Relaxed structures: P-4m2 InGaP2(001) [zincblende (100)] on Fm-3m Ar(100)

4 cells of InGaP2(001) on 5 of Ar(100), with [010] along [01-3]; the film is strained by +2.7% and +2.7% in the plane and −2.8% along its normal. The learned potential PET-MAD placed the film on the substrate, for up to three pairs of terminations. DFT then relaxed up to 6 Å on each side of the interface, with the rest of the substrate held and the rest of the film rigid, and the same atoms of each slab alone.

The interface (35 Ar, 16 Ga, 16 In and 32 P atoms), relaxed in r2SCAN+rVV10:
99
Lattice="3.6603 7.3206 0 -7.3206 3.6603 0 0 0 53.76" pbc="T T F"
Ar -3.716 3.652 7.099
Ar -0.056 3.652 7.099
Ar -3.716 7.312 7.099
Ar -0.056 7.312 7.099
Ar 3.604 7.312 7.099
Ar -1.859 1.823 9.839
Ar -5.52 5.484 9.839
Ar -1.859 5.484 9.839
Ar 1.801 5.484 9.839
Ar -1.859 9.144 9.839
Ar 0 0 12.567
Ar -3.66 3.66 12.567
Ar 0 3.66 12.567
Ar -3.66 7.321 12.567
Ar 0 7.321 12.567
Ar -1.83 1.83 15.155
Ar -5.49 5.49 15.155
Ar -1.83 5.49 15.155
Ar 1.83 5.49 15.155
Ar -1.83 9.151 15.155
Ar 0 0 17.743
Ar -3.66 3.66 17.743
Ar 0 3.66 17.743
Ar -3.66 7.321 17.743
Ar 0 7.321 17.743
Ar -1.805 1.854 20.447
Ar -1.812 5.465 20.417
Ar 1.84 5.478 20.381
Ar -1.778 9.176 20.396
Ar -5.458 5.472 20.456
Ar 0.038 7.279 23.004
Ar -3.537 7.369 22.981
Ar 3.624 7.295 23.053
Ar 0.18 3.547 23.362
Ar -3.582 3.77 23.39
Ga -5.303 5.307 26.629
Ga 0.189 7.139 26.636
P -2.48 1.782 26.725
P -6.278 3.337 26.733
P -0.803 5.176 26.73
P -4.326 7.277 26.731
In -0.724 0.729 28.334
In -4.376 2.564 28.332
In 1.095 4.393 28.334
In -2.561 6.228 28.336
P 0.183 2.564 29.856
P -3.461 4.391 29.858
P 2.028 6.217 29.856
P -1.644 8.059 29.855
Ga -1.638 3.478 31.134
Ga -5.298 5.308 31.134
Ga 0.192 7.138 31.134
Ga -3.468 8.968 31.134
P -2.557 1.65 32.405
P -6.217 3.48 32.405
P -0.727 5.311 32.405
P -4.387 7.141 32.405
In -0.728 0.734 33.909
In -4.388 2.564 33.909
In 1.103 4.394 33.909
In -2.558 6.224 33.909
P 0.191 2.562 35.412
P -3.469 4.392 35.412
P 2.021 6.223 35.412
P -1.639 8.053 35.412
Ga -1.638 3.478 36.684
Ga -5.298 5.308 36.684
Ga 0.192 7.138 36.684
Ga -3.468 8.968 36.684
P -2.557 1.65 37.955
P -6.217 3.48 37.955
P -0.727 5.311 37.955
P -4.387 7.141 37.955
In -0.728 0.734 39.459
In -4.388 2.564 39.459
In 1.103 4.394 39.459
In -2.558 6.224 39.459
P 0.191 2.562 40.962
P -3.469 4.392 40.962
P 2.021 6.223 40.962
P -1.639 8.053 40.962
Ga -1.638 3.478 42.234
Ga -5.298 5.308 42.234
Ga 0.192 7.138 42.234
Ga -3.468 8.968 42.234
P -2.562 1.645 43.496
P -6.214 3.488 43.495
P -0.724 5.318 43.495
P -4.393 7.136 43.496
In -0.726 0.74 45.01
In -4.386 2.568 45.012
In 1.104 4.399 45.012
In -2.556 6.23 45.01
P 0.321 2.502 46.605
P -3.597 4.466 46.607
P 1.894 6.296 46.607
P -1.509 7.993 46.605
Ga -1.639 3.48 46.674
Ga -3.47 8.97 46.674

The strained slab of P-4m2 InGaP2(001) [zincblende (100)] alone (16 Ga, 16 In and 32 P atoms), relaxed in r2SCAN+rVV10:
64
Lattice="3.6603 7.3206 0 -7.3206 3.6603 0 0 0 33.6" pbc="T T F"
P -2.488 1.779 6.848
P -6.282 3.343 6.849
P -0.792 5.173 6.848
Ga -5.299 5.306 6.776
Ga 0.191 7.136 6.775
P -4.318 7.27 6.849
In -0.725 0.731 8.453
In -4.386 2.561 8.453
In 1.104 4.391 8.453
In -2.555 6.221 8.453
P 0.184 2.564 9.977
P -3.462 4.387 9.977
P 2.028 6.217 9.977
P -1.646 8.054 9.977
Ga -1.638 3.477 11.25
Ga -5.298 5.308 11.25
Ga 0.193 7.138 11.25
Ga -3.468 8.968 11.25
P -2.556 1.65 12.521
P -6.217 3.48 12.521
P -0.726 5.31 12.521
P -4.386 7.14 12.521
In -0.727 0.733 14.025
In -4.388 2.564 14.025
In 1.103 4.394 14.025
In -2.557 6.224 14.025
P 0.192 2.562 15.528
P -3.469 4.392 15.528
P 2.022 6.222 15.528
P -1.638 8.052 15.528
Ga -1.638 3.477 16.8
Ga -5.298 5.308 16.8
Ga 0.193 7.138 16.8
Ga -3.468 8.968 16.8
P -2.556 1.65 18.071
P -6.217 3.48 18.071
P -0.726 5.31 18.071
P -4.386 7.14 18.071
In -0.727 0.733 19.575
In -4.388 2.564 19.575
In 1.103 4.394 19.575
In -2.557 6.224 19.575
P 0.192 2.562 21.078
P -3.469 4.392 21.078
P 2.022 6.222 21.078
P -1.638 8.052 21.078
Ga -1.638 3.477 22.35
Ga -5.298 5.308 22.35
Ga 0.193 7.138 22.35
Ga -3.468 8.968 22.35
P -2.562 1.645 23.612
P -6.214 3.488 23.611
P -0.723 5.318 23.611
P -4.392 7.135 23.612
In -0.726 0.739 25.126
In -4.386 2.568 25.128
In 1.104 4.398 25.128
In -2.556 6.23 25.126
P 0.321 2.502 26.721
P -3.597 4.466 26.723
P 1.894 6.296 26.723
P -1.509 7.993 26.721
Ga -1.639 3.479 26.79
Ga -3.469 8.97 26.79

The interface (35 Ar, 16 Ga, 16 In and 32 P atoms), relaxed in r2SCAN+rVV10:
99
Lattice="3.6603 7.3206 0 -7.3206 3.6603 0 0 0 53.76" pbc="T T F"
Ar -3.716 3.652 7.081
Ar -0.056 3.652 7.081
Ar -3.716 7.312 7.081
Ar -0.056 7.312 7.081
Ar 3.604 7.312 7.081
Ar -1.859 1.823 9.821
Ar -5.52 5.484 9.821
Ar -1.859 5.484 9.821
Ar 1.801 5.484 9.821
Ar -1.859 9.144 9.821
Ar 0 0 12.549
Ar -3.66 3.66 12.549
Ar 0 3.66 12.549
Ar -3.66 7.321 12.549
Ar 0 7.321 12.549
Ar -1.83 1.83 15.137
Ar -5.49 5.49 15.137
Ar -1.83 5.49 15.137
Ar 1.83 5.49 15.137
Ar -1.83 9.151 15.137
Ar 0 0 17.725
Ar -3.66 3.66 17.725
Ar 0 3.66 17.725
Ar -3.66 7.321 17.725
Ar 0 7.321 17.725
Ar 1.86 5.425 20.435
Ar -1.772 9.151 20.428
Ar -1.746 1.855 20.456
Ar -1.8 5.461 20.493
Ar -5.428 5.486 20.64
Ar 0.143 7.34 23.01
Ar -3.666 10.83 23.104
Ar -3.374 7.254 23.31
Ar -0.014 3.548 23.542
Ar -3.735 3.699 23.466
In -5.632 5.717 26.611
In -0.143 7.55 26.621
P -1.215 5.431 26.944
P -2.733 2.347 26.953
P -6.688 3.593 26.954
P -4.582 7.844 26.952
Ga -1.056 1.138 28.321
Ga -4.713 2.976 28.319
Ga 0.763 4.801 28.316
Ga -2.893 6.639 28.317
P -0.14 2.969 29.627
P -3.808 4.81 29.626
P 1.678 6.633 29.625
P -1.966 8.463 29.625
In -1.974 3.888 31.137
In -5.635 5.718 31.137
In -0.144 7.549 31.137
In -3.805 9.379 31.137
P -2.886 2.057 32.64
P -6.546 3.887 32.64
P -1.056 5.717 32.64
P -4.716 7.547 32.64
Ga -1.055 1.142 33.912
Ga -4.715 2.972 33.912
Ga 0.775 4.802 33.912
Ga -2.885 6.632 33.912
P -0.143 2.975 35.182
P -3.804 4.805 35.182
P 1.687 6.635 35.182
P -1.973 8.465 35.182
In -1.974 3.888 36.687
In -5.635 5.718 36.687
In -0.144 7.549 36.687
In -3.805 9.379 36.687
P -2.886 2.057 38.19
P -6.546 3.887 38.19
P -1.056 5.717 38.19
P -4.716 7.547 38.19
Ga -1.055 1.142 39.462
Ga -4.715 2.972 39.462
Ga 0.775 4.802 39.462
Ga -2.885 6.632 39.462
P -0.143 2.975 40.732
P -3.804 4.805 40.732
P 1.687 6.635 40.732
P -1.973 8.465 40.732
In -1.974 3.888 42.237
In -5.635 5.718 42.237
In -0.144 7.549 42.237
In -3.805 9.379 42.237
P -2.881 2.066 43.738
P -6.551 3.877 43.737
P -1.06 5.707 43.737
P -4.711 7.557 43.738
Ga -1.052 1.143 45.037
Ga -4.715 2.978 45.038
Ga 0.775 4.808 45.038
Ga -2.883 6.634 45.037
P 0.151 2.836 46.396
P -4.087 4.951 46.395
P 1.404 6.781 46.395
P -1.679 8.326 46.396
In -1.973 3.882 46.685
In -3.804 9.373 46.685

The strained slab of P-4m2 InGaP2(001) [zincblende (100)] alone (16 Ga, 16 In and 32 P atoms), relaxed in r2SCAN+rVV10:
64
Lattice="3.6603 7.3206 0 -7.3206 3.6603 0 0 0 33.6" pbc="T T F"
In -5.633 5.716 6.751
In -0.141 7.546 6.751
P -2.741 2.348 7.071
P -6.694 3.594 7.071
P -1.204 5.424 7.07
P -4.572 7.839 7.071
Ga -1.057 1.141 8.437
Ga -4.718 2.971 8.436
Ga 0.772 4.802 8.436
Ga -2.888 6.632 8.436
P -0.137 2.969 9.743
P -3.809 4.804 9.742
P 1.682 6.635 9.742
P -1.968 8.459 9.743
In -1.974 3.886 11.251
In -5.634 5.716 11.251
In -0.144 7.546 11.251
In -3.804 9.376 11.251
P -2.885 2.054 12.754
P -6.546 3.884 12.754
P -1.055 5.714 12.754
P -4.715 7.544 12.754
Ga -1.054 1.139 14.025
Ga -4.715 2.969 14.025
Ga 0.776 4.8 14.025
Ga -2.884 6.63 14.025
P -0.143 2.972 15.296
P -3.803 4.802 15.296
P 1.687 6.632 15.296
P -1.973 8.462 15.296
In -1.974 3.886 16.8
In -5.634 5.716 16.8
In -0.144 7.546 16.8
In -3.804 9.376 16.8
P -2.885 2.054 18.304
P -6.546 3.884 18.304
P -1.055 5.714 18.304
P -4.715 7.544 18.304
Ga -1.054 1.139 19.575
Ga -4.715 2.969 19.575
Ga 0.776 4.8 19.575
Ga -2.884 6.63 19.575
P -0.143 2.972 20.846
P -3.803 4.802 20.846
P 1.687 6.632 20.846
P -1.973 8.462 20.846
In -1.974 3.886 22.351
In -5.634 5.716 22.351
In -0.144 7.546 22.351
In -3.804 9.376 22.351
P -2.88 2.064 23.852
P -6.55 3.874 23.851
P -1.06 5.705 23.851
P -4.71 7.554 23.852
Ga -1.052 1.141 25.151
Ga -4.715 2.975 25.151
Ga 0.775 4.805 25.151
Ga -2.882 6.631 25.151
P 0.151 2.833 26.51
P -4.086 4.949 26.509
P 1.404 6.779 26.509
P -1.679 8.323 26.51
In -1.973 3.879 26.799
In -3.803 9.37 26.799
